Relaxed crystal structures

YP3O9 (C2221), relaxed in r2SCAN:
{"group": "C222_1", "cell": {"a": 10.952, "b": 8.401, "c": 7.153}, "sites": [["Y", "4b", 0, 0.1237, 0.25], ["P", "4b", 0, 0.7496, 0.25], ["P", "8c", 0.1771, 0.4864, 0.2069], ["O", "4a", 0.1251, 0.5, 0], ["O", "8c", 0.1105, 0.6368, 0.2998], ["O", "8c", 0.31, 0.5163, 0.214], ["O", "8c", 0.1273, 0.3377, 0.2885], ["O", "8c", 0.9787, 0.8484, 0.4223]]}

AlP3O9 (Cc), relaxed in r2SCAN:
{"group": "Ia", "cell": {"a": 10.446, "b": 18.735, "c": 9.248, "beta": 98.47}, "sites": [["Al", "4a", 0.0188, 0.0052, -0.0126], ["Al", "4a", 0, 0.3294, 0], ["Al", "4a", -0.0022, 0.6617, 0.0018], ["P", "4a", 0.2742, 0.1009, -0.0136], ["P", "4a", 0.2488, 0.432, 0.0028], ["P", "4a", 0.2352, 0.7657, 0.0074], ["P", "4a", 0.3586, 0.2223, 0.1956], ["P", "4a", 0.3765, 0.5541, 0.1788], ["P", "4a", 0.3746, 0.8859, 0.184], ["P", "4a", 0.1307, 0.2813, 0.3129], ["P", "4a", 0.1478, 0.6129, 0.3056], ["P", "4a", 0.1438, 0.9489, 0.3006], ["O", "4a", 0.1593, 0.0682, 0.0375], ["O", "4a", 0.1584, 0.3786, 0.0483], ["O", "4a", 0.1317, 0.7244, 0.0634], ["O", "4a", 0.3724, 0.0534, 0.9365], ["O", "4a", 0.3679, 0.4062, 0.9477], ["O", "4a", 0.3478, 0.7268, 0.9657], ["O", "4a", 0.3483, 0.1484, 0.1129], ["O", "4a", 0.2869, 0.486, 0.1357], ["O", "4a", 0.2775, 0.8228, 0.1315], ["O", "4a", 0.2302, 0.1548, 0.855], ["O", "4a", 0.1652, 0.4768, 0.8798], ["O", "4a", 0.1678, 0.8093, 0.8708], ["O", "4a", 0.3802, 0.2806, 0.0934], ["O", "4a", 0.4082, 0.588, 0.0429], ["O", "4a", 0.4174, 0.921, 0.0554], ["O", "4a", 0.0938, 0.2492, 0.9494], ["O", "4a", 0.117, 0.6067, 0.9065], ["O", "4a", 0.1347, 0.938, 0.9259], ["O", "4a", 0.4551, 0.2138, 0.3295], ["O", "4a", 0.488, 0.5379, 0.2937], ["O", "4a", 0.4757, 0.8593, 0.3024], ["O", "4a", 0.0216, 0.1973, 0.6986], ["O", "4a", 0.0442, 0.5389, 0.6708], ["O", "4a", 0.0417, 0.8873, 0.6793], ["O", "4a", 0.2182, 0.2264, 0.2418], ["O", "4a", 0.2826, 0.6046, 0.2496], ["O", "4a", 0.2822, 0.939, 0.2525]]}

IrP3O9 (Cc), relaxed in r2SCAN:
{"group": "Ia", "cell": {"a": 10.544, "b": 19.257, "c": 9.378, "beta": 97.86}, "sites": [["Ir", "4a", 0.0188, 0.0061, -0.0126], ["Ir", "4a", -0.0018, 0.3298, -0.0017], ["Ir", "4a", -0.0045, 0.6614, -0.0002], ["P", "4a", 0.2745, 0.1049, -0.0141], ["P", "4a", 0.2476, 0.4369, 0.003], ["P", "4a", 0.2324, 0.7693, 0.006], ["P", "4a", 0.3535, 0.2246, 0.192], ["P", "4a", 0.3739, 0.554, 0.1753], ["P", "4a", 0.3706, 0.8856, 0.1782], ["P", "4a", 0.1313, 0.2821, 0.3161], ["P", "4a", 0.1498, 0.6122, 0.3063], ["P", "4a", 0.1464, 0.9465, 0.3027], ["O", "4a", 0.1651, 0.0738, 0.0494], ["O", "4a", 0.162, 0.3844, 0.0554], ["O", "4a", 0.1305, 0.7316, 0.071], ["O", "4a", 0.3702, 0.0601, 0.9278], ["O", "4a", 0.362, 0.4141, 0.9363], ["O", "4a", 0.3394, 0.7316, 0.9524], ["O", "4a", 0.3469, 0.1536, 0.1064], ["O", "4a", 0.2879, 0.4867, 0.139], ["O", "4a", 0.2768, 0.8231, 0.1313], ["O", "4a", 0.227, 0.1547, 0.8528], ["O", "4a", 0.1633, 0.4827, 0.8879], ["O", "4a", 0.166, 0.8125, 0.8723], ["O", "4a", 0.3623, 0.2841, 0.0923], ["O", "4a", 0.3997, 0.5826, 0.0338], ["O", "4a", 0.4055, 0.9162, 0.043], ["O", "4a", 0.0995, 0.2438, 0.9573], ["O", "4a", 0.1321, 0.6116, 0.9043], ["O", "4a", 0.1463, 0.9376, 0.9274], ["O", "4a", 0.4573, 0.2188, 0.3163], ["O", "4a", 0.491, 0.5422, 0.2816], ["O", "4a", 0.4784, 0.8624, 0.2879], ["O", "4a", 0.0178, 0.1995, 0.7089], ["O", "4a", 0.0395, 0.5421, 0.6833], ["O", "4a", 0.0389, 0.8911, 0.6889], ["O", "4a", 0.2174, 0.2269, 0.2471], ["O", "4a", 0.2813, 0.605, 0.2437], ["O", "4a", 0.2806, 0.939, 0.2462]]}
